Relaxed structures from a DFT study of a free-standing 3.91 nm thick (111) film of Al (Fm-3m); 17 atomic layers

They can include metastable forms, forms that only their symmetry keeps from distorting, and reference structures, such as a clean host or a free molecule. Many lattices were held, and may come from another functional.

A film (17 Al atoms), relaxed in PBEsol:
17
Lattice="2.8202 0 0 1.4101 2.4424 0 0 0 51.8" pbc="T T F"
Al 1.441 0.813 7.399
Al 0.029 0.002 9.733
Al 2.833 1.64 12.038
Al 1.416 0.822 14.357
Al 2.814 0.012 16.673
Al 2.814 1.64 18.972
Al 1.414 0.824 21.279
Al 0.01 0.005 23.586
Al 2.826 1.627 25.896
Al 1.402 0.801 28.205
Al 4.204 2.425 30.511
Al 2.788 1.617 32.817
Al 1.384 0.814 35.12
Al 2.796 0.018 37.43
Al 2.805 1.653 39.748
Al 1.397 0.847 42.052
Al 2.809 0.03 44.386

A film (17 Al atoms), relaxed in PBEsol:
17
Lattice="2.8202 0 0 1.4101 2.4424 0 0 0 51.8" pbc="T T F"
Al 1.41 0.814 7.467
Al 0 0 9.792
Al 2.82 1.628 12.079
Al 1.41 0.814 14.387
Al 0 0 16.694
Al 2.82 1.628 18.99
Al 1.41 0.814 21.295
Al 0 0 23.596
Al 2.82 1.628 25.9
Al 1.41 0.814 28.204
Al 0 0 30.505
Al 2.82 1.628 32.81
Al 1.41 0.814 35.106
Al 0 0 37.413
Al 2.82 1.628 39.721
Al 1.41 0.814 42.008
Al 0 0 44.333

A film (17 Al atoms), relaxed in r2SCAN:
17
Lattice="2.8202 0 0 1.4101 2.4424 0 0 0 51.8" pbc="T T F"
Al 1.41 0.814 7.466
Al 0 0 9.787
Al 2.82 1.628 12.082
Al 1.41 0.814 14.39
Al 0 0 16.692
Al 2.82 1.628 18.994
Al 1.41 0.814 21.292
Al 0 0 23.597
Al 2.82 1.628 25.9
Al 1.41 0.814 28.203
Al 0 0 30.508
Al 2.82 1.628 32.806
Al 1.41 0.814 35.108
Al 0 0 37.41
Al 2.82 1.628 39.718
Al 1.41 0.814 42.013
Al 0 0 44.334
